Relaxed crystal structures

Na3VF6 (P21/c), relaxed in r2SCAN+U:
{"group": "P2_1/c", "cell": {"a": 5.454, "b": 5.728, "c": 9.534, "beta": 124.11}, "sites": [["Na", "2a", 0, 0, 0], ["Na", "4e", 0.2227, 0.0636, 0.7444], ["V", "2d", 0.5, 0, 0.5], ["F", "4e", 0.1551, 0.18, 0.4441], ["F", "4e", 0.2565, 0.7198, 0.4259], ["F", "4e", 0.3957, 0.0583, 0.2711]]}

VMoF6 (Imma), relaxed in r2SCAN+U:
{"group": "Imma", "cell": {"a": 7.691, "b": 7.495, "c": 10.585}, "sites": [["V", "4a", 0, 0, 0], ["Mo", "4c", 0.25, 0.25, 0.25], ["F", "4e", 0, 0.25, 0.9489], ["F", "4e", 0, 0.25, 0.321], ["F", "16j", 0.1777, 0.0535, 0.1242]]}

InVF6 (Imma), relaxed in r2SCAN+U:
{"group": "Imma", "cell": {"a": 7.762, "b": 7.487, "c": 10.688}, "sites": [["V", "4a", 0, 0, 0], ["In", "4c", 0.25, 0.25, 0.25], ["F", "4e", 0, 0.25, 0.9493], ["F", "4e", 0, 0.25, 0.3187], ["F", "16j", 0.1764, 0.0544, 0.1226]]}

ZrVF6 (Imma), relaxed in r2SCAN+U:
{"group": "Imma", "cell": {"a": 7.933, "b": 7.678, "c": 11.056}, "sites": [["V", "4a", 0, 0, 0], ["Zr", "4c", 0.25, 0.25, 0.25], ["F", "4e", 0, 0.25, 0.9454], ["F", "4e", 0, 0.25, 0.311], ["F", "16j", 0.1818, 0.069, 0.1307]]}
